Relaxed structures: P42/mnm MgH2(100) on R-3m AgScO2(01-12)

6 cells of MgH2(100) on 4 of AgScO2(01-12), with [010] along [4-1-3-1]; the film is strained by +2.1% and +1.1% in the plane and −1.4% along its normal. The learned potential PET-MAD placed the film on the substrate, for up to three pairs of terminations. DFT then relaxed up to 6 Å on each side of the interface, with the rest of the substrate held and the rest of the film rigid, and the same atoms of each slab alone.

The interface (28 Ag, 108 H, 54 Mg, 56 O and 28 Sc atoms), relaxed in r2SCAN+rVV10:
274
Lattice="6.3988 6.4604 0 -6.3988 6.4604 0 0 0 51.2" pbc="T T F"
O -3.2 3.623 6.744
O -0.001 3.623 6.744
O 3.198 3.623 6.744
O -0.001 10.083 6.744
Ag -0.001 1.649 7.324
Sc -1.598 4.682 7.334
Sc 1.601 4.682 7.334
Ag -3.2 8.109 7.324
Ag -0.001 8.11 7.324
Ag 3.198 8.11 7.324
Sc -1.598 11.142 7.334
Sc 1.601 11.142 7.334
O -3.199 6.079 7.77
O 0 6.079 7.77
O 3.199 6.079 7.77
O 0 12.54 7.77
O -1.599 4.469 9.348
O 1.6 4.469 9.348
O -1.599 10.929 9.348
O 1.6 10.929 9.348
Ag -1.599 2.486 9.93
Ag 1.601 2.486 9.93
Sc -3.2 5.757 9.854
Sc 0 5.757 9.854
Sc 3.199 5.757 9.854
Ag -1.599 8.947 9.93
Ag 1.601 8.946 9.93
Sc 0 12.217 9.854
O -4.798 6.96 10.465
O -1.599 6.96 10.465
O 1.601 6.96 10.465
O 4.8 6.96 10.465
O -3.199 5.272 11.924
O 0 5.272 11.924
O 3.199 5.272 11.924
O 0 11.732 11.924
Ag -3.199 3.292 12.515
Ag 0 3.292 12.515
Ag 3.199 3.292 12.515
Sc -4.799 6.522 12.515
Sc -1.6 6.522 12.515
Sc 1.6 6.522 12.515
Sc 4.799 6.522 12.515
Ag 0 9.752 12.515
O 0 1.311 13.106
O -3.199 7.772 13.106
O 0 7.772 13.106
O 3.199 7.772 13.106
O -4.799 6.064 14.579
O -1.6 6.064 14.579
O 1.6 6.064 14.579
O 4.799 6.064 14.579
Sc 0 0.854 15.17
Ag -1.6 4.084 15.17
Ag 1.6 4.084 15.17
Sc -3.199 7.314 15.17
Sc 0 7.314 15.17
Sc 3.199 7.314 15.17
Ag -1.6 10.544 15.17
Ag 1.6 10.544 15.17
O -1.6 2.103 15.761
O 1.6 2.103 15.761
O -1.6 8.564 15.761
O 1.6 8.564 15.761
O 0 0.396 17.234
O -3.199 6.856 17.234
O 0 6.856 17.234
O 3.199 6.856 17.234
Sc -1.6 1.646 17.825
Sc 1.6 1.646 17.825
Ag -3.199 4.876 17.825
Ag 0 4.876 17.825
Ag 3.199 4.876 17.825
Sc -1.6 8.106 17.825
Sc 1.6 8.106 17.825
Ag 0 11.336 17.825
O 0 2.896 18.416
O -3.199 9.356 18.416
O 0 9.356 18.416
O 3.199 9.356 18.416
O 1.602 7.615 19.89
O 4.792 7.637 19.872
O -4.802 7.663 19.869
O -1.594 7.657 19.863
Sc -0.011 2.432 20.466
Ag 1.62 5.604 20.479
Ag -4.81 5.681 20.457
Ag -1.6 5.682 20.485
Ag 4.788 5.651 20.484
Sc -3.193 8.923 20.453
Sc -0.004 8.864 20.489
Sc 3.206 8.868 20.501
O 1.581 10.156 21.038
O -1.577 3.706 21.092
O 1.602 3.622 21.177
O -1.606 10.147 21.165
O -3.112 8.267 22.374
O -0.124 1.832 22.461
O 0.039 8.402 22.512
O 3.196 8.512 22.502
Ag 0.082 6.184 22.878
Sc 1.589 9.73 23.049
Ag -0.147 12.713 23.002
Sc 1.588 2.754 23.14
Sc -1.563 3.264 23.145
Ag -3.231 6.345 23.18
Sc -1.626 9.527 23.179
Ag 3.319 6.694 23.795
O 0.202 4.129 23.911
O -3.216 4.383 23.858
O -0.073 10.749 23.942
H 1.567 6.487 24.217
O 3.059 3.613 24.353
H -4.587 7.722 24.638
H -1.4 8.098 24.654
H 4.674 6.233 24.819
H -1.978 2.495 24.969
H 1.64 8.949 24.969
Mg 1.587 4.765 25.254
Mg 0.25 7.726 25.466
Mg -3.419 3.786 25.72
Mg -3.274 8.622 25.838
Mg -0.233 11.549 25.752
Mg 4.429 7.665 26.281
H 0.595 6.051 26.46
H 1.506 11.296 26.519
H 2.343 3.772 26.808
H 5.926 6.713 26.824
H -1.843 8.033 26.917
H -2.425 4.979 26.966
H -1.285 10.607 27.049
H -0.436 2.822 27.065
H 3.358 8.993 27.122
H 3.114 6.405 27.151
H -4.322 7.501 27.214
H 0.707 8.453 27.177
Mg -3.9 5.796 28.014
Mg 0.421 1.459 28.085
Mg 3.48 4.696 28.079
Mg 1.379 6.858 28.113
Mg -1.813 3.557 28.207
Mg -0.849 8.935 28.187
H -1.348 1.814 29.014
H -3.495 4.151 29.037
H 1.824 5.191 28.98
H -5.567 6.205 28.974
H -0.278 7.257 29.029
H -2.469 9.522 29.026
H 1.296 2.484 29.438
H -0.808 4.601 29.422
H 4.498 5.661 29.423
H -2.927 6.775 29.398
H 2.356 7.849 29.436
H 0.214 9.986 29.415
Mg 0.866 4.164 30.323
Mg -1.286 6.296 30.32
Mg 4.044 7.36 30.319
Mg -3.425 8.451 30.311
Mg 1.914 9.548 30.3
Mg -0.205 11.696 30.292
H 2.544 3.703 31.165
H 0.411 5.856 31.165
H 5.743 6.933 31.165
H -1.722 8.01 31.165
H 3.61 9.086 31.165
H 1.477 11.24 31.165
H -0.127 3.156 31.665
H -2.26 5.309 31.665
H 3.072 6.386 31.665
H -4.393 7.463 31.665
H 0.939 8.539 31.665
H -1.194 10.693 31.665
Mg 0.312 1.446 32.522
Mg -1.821 3.599 32.522
Mg 3.511 4.676 32.522
Mg -3.954 5.753 32.522
Mg 1.378 6.829 32.522
Mg -0.754 8.983 32.522
H -1.386 1.884 33.369
H -3.519 4.038 33.369
H 1.813 5.114 33.369
H -5.652 6.191 33.369
H -0.32 7.268 33.369
H -2.453 9.421 33.369
H 1.28 2.429 33.873
H -0.853 4.583 33.873
H 4.479 5.659 33.873
H -2.986 6.736 33.873
H 2.346 7.813 33.873
H 0.213 9.966 33.873
Mg 0.845 4.141 34.724
Mg -1.288 6.295 34.724
Mg 4.045 7.372 34.724
Mg -3.42 8.448 34.724
Mg 1.912 9.525 34.724
Mg -0.221 11.678 34.724
H 2.544 3.703 35.572
H 0.411 5.856 35.572
H 5.743 6.933 35.572
H -1.722 8.01 35.572
H 3.61 9.086 35.572
H 1.477 11.24 35.572
H -0.127 3.156 36.072
H -2.26 5.309 36.072
H 3.072 6.386 36.072
H -4.393 7.463 36.072
H 0.939 8.539 36.072
H -1.194 10.693 36.072
Mg 0.312 1.446 36.929
Mg -1.821 3.599 36.929
Mg 3.511 4.676 36.929
Mg -3.954 5.753 36.929
Mg 1.378 6.829 36.929
Mg -0.754 8.983 36.929
H -1.386 1.884 37.776
H -3.519 4.038 37.776
H 1.813 5.114 37.776
H -5.652 6.191 37.776
H -0.32 7.268 37.776
H -2.453 9.421 37.776
H 1.28 2.429 38.28
H -0.853 4.583 38.28
H 4.479 5.659 38.28
H -2.986 6.736 38.28
H 2.346 7.813 38.28
H 0.213 9.966 38.28
Mg 0.845 4.141 39.131
Mg -1.288 6.295 39.131
Mg 4.045 7.372 39.131
Mg -3.42 8.448 39.131
Mg 1.912 9.525 39.131
Mg -0.221 11.678 39.131
H 2.536 3.691 39.974
H 0.403 5.844 39.974
H 5.735 6.921 39.974
H -1.73 7.998 39.974
H 3.602 9.074 39.974
H 1.469 11.228 39.974
H -0.13 3.151 40.463
H -2.263 5.305 40.463
H 3.069 6.381 40.463
H -4.396 7.458 40.463
H 0.936 8.535 40.463
H -1.197 10.688 40.463
Mg 0.314 1.451 41.321
Mg -1.819 3.604 41.321
Mg 3.514 4.681 41.321
Mg -3.952 5.758 41.321
Mg 1.381 6.835 41.321
Mg -0.752 8.988 41.321
H -1.425 1.857 42.119
H -3.558 4.01 42.119
H 1.774 5.087 42.119
H -5.691 6.163 42.119
H -0.359 7.24 42.119
H -2.492 9.394 42.119
H 1.21 2.361 42.738
H -0.923 4.514 42.738
H 4.41 5.591 42.738
H -3.056 6.668 42.738
H 2.276 7.745 42.738
H 0.144 9.898 42.738
Mg 0.918 4.226 43.557
Mg -1.214 6.379 43.557
Mg 4.118 7.456 43.557
Mg -3.347 8.533 43.557
Mg 1.985 9.61 43.557
Mg -0.148 11.763 43.557
H 2.371 3.535 44.516
H 0.238 5.689 44.516
H 5.57 6.765 44.516
H -1.895 7.842 44.516
H 3.437 8.919 44.516
H 1.304 11.072 44.516

The strained slab of P42/mnm MgH2(100) alone (108 H and 54 Mg atoms), relaxed in r2SCAN+rVV10:
162
Lattice="6.3988 6.4604 0 -6.3988 6.4604 0 0 0 33.6" pbc="T T F"
H 1.444 2.59 6.999
H -0.692 4.741 7.001
H 4.649 5.825 6.994
H -2.822 6.896 7
H 2.517 7.979 6.993
H 0.382 10.13 6.995
Mg 0.774 4.063 7.961
Mg -1.359 6.216 7.961
Mg 3.973 7.292 7.96
Mg -3.493 8.369 7.962
Mg 1.84 9.446 7.96
Mg -0.292 11.6 7.96
H 2.602 3.765 8.786
H 0.47 5.92 8.784
H 5.798 6.994 8.792
H -1.665 8.072 8.787
H 3.665 9.146 8.793
H 1.534 11.301 8.79
H -0.107 3.18 9.372
H -2.24 5.333 9.372
H 3.09 6.408 9.366
H -4.374 7.486 9.371
H 0.957 8.562 9.366
H -1.175 10.716 9.366
Mg 0.301 1.446 10.203
Mg -1.832 3.599 10.203
Mg 3.501 4.676 10.2
Mg -3.964 5.753 10.202
Mg 1.368 6.83 10.2
Mg -0.765 8.983 10.2
H -1.382 1.905 11.061
H -3.515 4.059 11.06
H 1.817 5.136 11.057
H -5.648 6.212 11.06
H -0.316 7.288 11.057
H -2.448 9.443 11.058
H 1.283 2.442 11.542
H -0.85 4.596 11.542
H 4.482 5.672 11.54
H -2.983 6.749 11.541
H 2.349 7.825 11.54
H 0.216 9.979 11.54
Mg 0.839 4.144 12.398
Mg -1.294 6.298 12.398
Mg 4.038 7.374 12.399
Mg -3.427 8.451 12.398
Mg 1.905 9.528 12.399
Mg -0.228 11.681 12.399
H 2.539 3.704 13.245
H 0.406 5.858 13.245
H 5.738 6.934 13.245
H -1.727 8.011 13.245
H 3.605 9.088 13.245
H 1.472 11.241 13.245
H -0.133 3.157 13.745
H -2.266 5.311 13.745
H 3.067 6.387 13.745
H -4.398 7.464 13.745
H 0.934 8.541 13.745
H -1.199 10.694 13.745
Mg 0.307 1.447 14.602
Mg -1.826 3.601 14.602
Mg 3.506 4.678 14.602
Mg -3.959 5.754 14.602
Mg 1.373 6.831 14.602
Mg -0.76 8.985 14.602
H -1.391 1.886 15.449
H -3.524 4.039 15.449
H 1.808 5.116 15.449
H -5.657 6.193 15.449
H -0.325 7.269 15.449
H -2.458 9.423 15.449
H 1.274 2.431 15.953
H -0.858 4.584 15.953
H 4.474 5.661 15.953
H -2.991 6.738 15.953
H 2.341 7.814 15.953
H 0.208 9.968 15.953
Mg 0.84 4.143 16.804
Mg -1.293 6.296 16.804
Mg 4.04 7.373 16.804
Mg -3.426 8.45 16.804
Mg 1.907 9.527 16.804
Mg -0.226 11.68 16.804
H 2.539 3.704 17.652
H 0.406 5.858 17.652
H 5.738 6.934 17.652
H -1.727 8.011 17.652
H 3.605 9.088 17.652
H 1.472 11.241 17.652
H -0.133 3.157 18.152
H -2.266 5.311 18.152
H 3.067 6.387 18.152
H -4.398 7.464 18.152
H 0.934 8.541 18.152
H -1.199 10.694 18.152
Mg 0.307 1.447 19.009
Mg -1.826 3.601 19.009
Mg 3.506 4.678 19.009
Mg -3.959 5.754 19.009
Mg 1.373 6.831 19.009
Mg -0.76 8.985 19.009
H -1.391 1.886 19.856
H -3.524 4.039 19.856
H 1.808 5.116 19.856
H -5.657 6.193 19.856
H -0.325 7.269 19.856
H -2.458 9.423 19.856
H 1.274 2.431 20.36
H -0.858 4.584 20.36
H 4.474 5.661 20.36
H -2.991 6.738 20.36
H 2.341 7.814 20.36
H 0.208 9.968 20.36
Mg 0.84 4.143 21.211
Mg -1.293 6.296 21.211
Mg 4.04 7.373 21.211
Mg -3.426 8.45 21.211
Mg 1.907 9.527 21.211
Mg -0.226 11.68 21.211
H 2.531 3.692 22.053
H 0.398 5.846 22.053
H 5.73 6.923 22.053
H -1.735 7.999 22.053
H 3.597 9.076 22.053
H 1.464 11.229 22.053
H -0.135 3.153 22.543
H -2.268 5.306 22.543
H 3.064 6.383 22.543
H -4.401 7.46 22.543
H 0.931 8.537 22.543
H -1.202 10.69 22.543
Mg 0.309 1.452 23.4
Mg -1.824 3.606 23.4
Mg 3.508 4.683 23.4
Mg -3.957 5.759 23.4
Mg 1.376 6.836 23.4
Mg -0.757 8.99 23.4
H -1.43 1.858 24.198
H -3.563 4.012 24.198
H 1.769 5.088 24.198
H -5.696 6.165 24.198
H -0.364 7.242 24.198
H -2.497 9.395 24.198
H 1.205 2.363 24.818
H -0.928 4.516 24.818
H 4.404 5.593 24.818
H -3.061 6.67 24.818
H 2.271 7.746 24.818
H 0.138 9.9 24.818
Mg 0.913 4.227 25.637
Mg -1.22 6.381 25.637
Mg 4.113 7.458 25.637
Mg -3.352 8.534 25.637
Mg 1.98 9.611 25.637
Mg -0.153 11.764 25.637
H 2.366 3.537 26.596
H 0.233 5.69 26.596
H 5.565 6.767 26.596
H -1.9 7.844 26.596
H 3.432 8.921 26.596
H 1.299 11.074 26.596
